Relaxed structures: Au(111) on BaO-ended BaZrO3(001) (cubic perovskite structure)

The metal film is strained to fit the substrate, and the learned potential PET-MAD placed it. DFT then relaxed the substrate's upper half and the film's two nearest planes, with the rest of the film rigid.

The substrate's slab alone (10 Ba, 30 O and 10 Zr atoms), relaxed in r2SCAN+rVV10:
50
Lattice="4.1933 4.1933 0 -12.5798 8.3866 0 0 0 27.6293" pbc="T T F"
Zr -2.096 2.097 5.516
O 0 2.097 5.503
Zr 2.097 2.097 5.516
O -6.29 4.193 5.5
O -2.097 4.193 5.5
O 2.096 4.193 5.5
O -8.387 6.29 5.503
Zr -6.29 6.29 5.516
O -4.193 6.29 5.503
Zr -2.096 6.29 5.516
O 0 6.29 5.503
O -10.483 8.386 5.5
O -6.29 8.386 5.5
O -8.387 10.483 5.503
Zr -6.29 10.483 5.516
Ba 0 0 7.491
O -2.097 2.097 7.491
O 2.097 2.097 7.491
Ba -4.193 4.193 7.491
Ba 0 4.193 7.491
O -6.29 6.29 7.491
O -2.097 6.29 7.491
Ba -8.387 8.387 7.491
Ba -4.193 8.387 7.491
O -6.29 10.483 7.491
O -0.001 2.105 9.643
O -6.287 4.193 9.633
O 2.105 4.192 9.649
O -8.388 6.291 9.633
O 0 6.283 9.639
O -10.49 8.386 9.638
Zr -2.098 2.095 9.673
Zr 2.094 2.096 9.673
O -2.103 4.194 9.652
Zr -6.29 6.29 9.673
O -4.194 6.293 9.662
Zr -2.098 6.288 9.674
O -6.289 8.386 9.66
O -8.387 10.477 9.655
Zr -6.293 10.482 9.673
Ba 0 0 11.554
Ba -4.213 4.177 11.554
Ba -0.005 4.188 11.556
Ba -8.407 8.369 11.552
Ba -4.18 8.404 11.552
O -2.093 2.097 11.697
O 2.088 2.088 11.698
O -6.323 6.257 11.695
O -2.066 6.316 11.698
O -6.26 10.512 11.698

The substrate's slab alone (10 Ba, 30 O and 10 Zr atoms), relaxed in r2SCAN+rVV10:
50
Lattice="4.1933 4.1933 0 -12.5798 8.3866 0 0 0 27.6293" pbc="T T F"
Zr -2.096 2.097 5.516
O 0 2.097 5.503
Zr 2.097 2.097 5.516
O -6.29 4.193 5.5
O -2.097 4.193 5.5
O 2.096 4.193 5.5
O -8.387 6.29 5.503
Zr -6.29 6.29 5.516
O -4.193 6.29 5.503
Zr -2.096 6.29 5.516
O 0 6.29 5.503
O -10.483 8.386 5.5
O -6.29 8.386 5.5
O -8.387 10.483 5.503
Zr -6.29 10.483 5.516
Ba 0 0 7.491
O -2.097 2.097 7.491
O 2.097 2.097 7.491
Ba -4.193 4.193 7.491
Ba 0 4.193 7.491
O -6.29 6.29 7.491
O -2.097 6.29 7.491
Ba -8.387 8.387 7.491
Ba -4.193 8.387 7.491
O -6.29 10.483 7.491
O 0 2.095 9.643
O -6.29 4.193 9.643
O -2.096 4.193 9.643
O 2.097 4.193 9.643
O -8.386 6.288 9.643
O -4.193 6.289 9.643
O 0 6.288 9.643
O -10.483 8.386 9.643
O -6.29 8.386 9.643
O -8.386 10.482 9.643
Zr -2.098 2.101 9.67
Zr 2.095 2.1 9.67
Zr -6.291 6.294 9.67
Zr -2.098 6.294 9.67
Zr -6.291 10.487 9.67
Ba -0.007 0.018 11.555
Ba -4.2 4.212 11.555
Ba -0.007 4.212 11.555
Ba -8.393 8.405 11.555
Ba -4.2 8.405 11.555
O -2.091 2.08 11.696
O -6.284 6.273 11.696
O -2.091 6.274 11.696
O -10.477 10.467 11.696
O -6.284 10.467 11.696

The strained film alone (48 Au atoms), relaxed in r2SCAN+rVV10:
48
Lattice="4.1933 4.1933 0 -12.5798 8.3866 0 0 0 27.6293" pbc="T T F"
Au -0.431 1.895 13.896
Au -3.227 2.594 13.896
Au 1.666 3.992 13.896
Au -1.13 4.691 13.896
Au -3.925 5.39 13.896
Au -6.721 6.089 13.896
Au -9.516 6.787 13.896
Au -1.829 7.486 13.896
Au -4.624 8.185 13.896
Au -7.42 8.884 13.896
Au -10.215 9.583 13.896
Au -8.119 11.68 13.896
Au -2.045 1.404 16.278
Au 0.052 3.5 16.278
Au -2.744 4.199 16.278
Au -5.539 4.898 16.278
Au -8.335 5.597 16.278
Au -0.647 6.296 16.278
Au -3.443 6.995 16.278
Au -6.238 7.694 16.278
Au -9.034 8.393 16.278
Au -11.829 9.091 16.278
Au -6.937 10.489 16.278
Au -9.733 11.188 16.278
Au 1.248 2.304 18.617
Au -1.547 3.003 18.617
Au -4.343 3.702 18.617
Au 3.345 4.4 18.617
Au 0.549 5.099 18.617
Au -2.246 5.798 18.617
Au -5.042 6.497 18.617
Au -7.837 7.196 18.617
Au -10.633 7.895 18.617
Au -2.945 8.594 18.617
Au -5.74 9.293 18.617
Au -8.536 9.992 18.617
Au -0.382 1.838 20.984
Au -3.178 2.537 20.984
Au 1.714 3.935 20.984
Au -1.081 4.633 20.984
Au -3.877 5.332 20.984
Au -6.672 6.031 20.984
Au -9.468 6.73 20.984
Au -1.78 7.429 20.984
Au -4.576 8.128 20.984
Au -7.371 8.827 20.984
Au -10.167 9.526 20.984
Au -8.07 11.622 20.984
